Relaxed crystal structures

ZnMn4N5 (I4/m), relaxed in r2SCAN:
{"group": "I4/m", "cell": {"a": 6.668, "c": 4.161}, "sites": [["Zn", "2a", 0, 0, 0], ["Mn", "8h", 0.1997, 0.394, 0], ["N", "2b", 0, 0, 0.5], ["N", "8h", 0.3122, 0.11, 0]]}

NiMn2N3 (Immm), relaxed in r2SCAN:
{"group": "Immm", "cell": {"a": 2.894, "b": 8.763, "c": 4.194}, "sites": [["Ni", "2a", 0, 0, 0], ["Mn", "4g", 0, 0.3348, 0], ["N", "2c", 0.5, 0.5, 0], ["N", "4h", 0, 0.3271, 0.5]]}

ZnCr2N3 (Immm), relaxed in r2SCAN:
{"group": "Immm", "cell": {"a": 2.942, "b": 9.119, "c": 4.085}, "sites": [["Zn", "2a", 0, 0, 0], ["Cr", "4g", 0, 0.3323, 0], ["N", "2c", 0.5, 0.5, 0], ["N", "4h", 0, 0.3177, 0.5]]}

ZnMn2N3 (Immm), relaxed in r2SCAN:
{"group": "Immm", "cell": {"a": 2.919, "b": 8.944, "c": 4.237}, "sites": [["Zn", "2a", 0, 0, 0], ["Mn", "4g", 0, 0.3342, 0], ["N", "2c", 0.5, 0.5, 0], ["N", "4h", 0, 0.3181, 0.5]]}

CuMn3N4 (I4/mmm), relaxed in r2SCAN:
{"group": "I4/mmm", "cell": {"a": 4.088, "c": 8.691}, "sites": [["Cu", "2a", 0, 0, 0], ["Mn", "2b", 0, 0, 0.5], ["Mn", "4d", 0, 0.5, 0.25], ["N", "4c", 0, 0.5, 0], ["N", "4e", 0, 0, 0.2701]]}

NiMn3N4 (I4/mmm), relaxed in r2SCAN:
{"group": "I4/mmm", "cell": {"a": 4.155, "c": 8.316}, "sites": [["Ni", "2a", 0, 0, 0], ["Mn", "2b", 0, 0, 0.5], ["Mn", "4d", 0, 0.5, 0.25], ["N", "4c", 0, 0.5, 0], ["N", "4e", 0, 0, 0.2573]]}

ZnCoMn5N7 (Cm), relaxed in r2SCAN:
{"group": "Cm", "cell": {"a": 9.239, "b": 4.161, "c": 6.625, "beta": 98.7}, "sites": [["Zn", "2a", 0, 0, 0], ["Co", "2a", 0.1431, 0, 0.4258], ["Mn", "2a", 0.4299, 0, 0.2831], ["Mn", "2a", 0.856, 0, 0.5689], ["Mn", "2a", 0.2831, 0, 0.8539], ["Mn", "2a", 0.7133, 0, 0.1513], ["Mn", "2a", 0.5708, 0, 0.7067], ["N", "2a", 0.5003, 0, 0.0024], ["N", "2a", 0.9273, 0, 0.3014], ["N", "2a", 0.3567, 0, 0.5674], ["N", "2a", 0.7781, 0, 0.8436], ["N", "2a", 0.2219, 0, 0.1518], ["N", "2a", 0.642, 0, 0.4276], ["N", "2a", 0.0724, 0, 0.696]]}

ZnMn4FeN6 (C2/m), relaxed in r2SCAN:
{"group": "C2/m", "cell": {"a": 9.413, "b": 4.214, "c": 5.873, "beta": 109.47}, "sites": [["Zn", "2a", 0, 0, 0], ["Fe", "2c", 0, 0, 0.5], ["Mn", "4i", 0.3352, 0, 0.165], ["Mn", "4i", 0.3335, 0, 0.6615], ["N", "2b", 0, 0.5, 0], ["N", "2d", 0, 0.5, 0.5], ["N", "4i", 0.8255, 0, 0.1734], ["N", "4i", 0.177, 0, 0.3414]]}

Zn2CoMn9N12 (Fmmm), relaxed in r2SCAN:
{"group": "Fmmm", "cell": {"a": 5.9, "b": 17.676, "c": 8.368}, "sites": [["Co", "4a", 0, 0, 0], ["Zn", "8h", 0, 0.3328, 0], ["Mn", "4b", 0, 0, 0.5], ["Mn", "8h", 0, 0.1653, 0], ["Mn", "16k", 0.25, 0.0823, 0.25], ["Mn", "8f", 0.25, 0.25, 0.25], ["N", "16o", 0.2388, 0.0802, 0], ["N", "8e", 0.25, 0.25, 0], ["N", "8i", 0, 0, 0.2483], ["N", "16m", 0, 0.3347, 0.262]]}

Zn2CoMn9N12 (P-3m1), relaxed in r2SCAN:
{"group": "P-3m1", "cell": {"a": 5.899, "c": 7.219}, "sites": [["Co", "1a", 0, 0, 0], ["Zn", "2d", "1/3", "2/3", 0.6648], ["Mn", "3e", 0.5, 0, 0], ["Mn", "6i", 0.1663, 0.8337, 0.3325], ["N", "1b", 0, 0, 0.5], ["N", "2d", "1/3", "2/3", 0.1651], ["N", "3f", 0.5, 0, 0.5], ["N", "6i", 0.8402, 0.1598, 0.1585]]}

Zn2CoMn9N12 (P3m1), relaxed in r2SCAN:
{"group": "P3m1", "cell": {"a": 6.285, "c": 7.673}, "sites": [["Co", "1a", 0, 0, -0.0166], ["Zn", "1b", "1/3", "2/3", 0.6592], ["Zn", "1c", "2/3", "1/3", 0.3385], ["Mn", "3d", 0.4977, 0.5023, 0.004], ["Mn", "3d", 0.1618, 0.8382, 0.3267], ["Mn", "3d", 0.836, 0.164, 0.6672], ["N", "1a", 0, 0, 0.2411], ["N", "1b", "1/3", "2/3", 0.9211], ["N", "1c", "2/3", "1/3", 0.5987], ["N", "3d", 0.4934, 0.5066, 0.2505], ["N", "3d", 0.1602, 0.8398, 0.579], ["N", "3d", 0.8314, 0.1686, 0.9177]]}
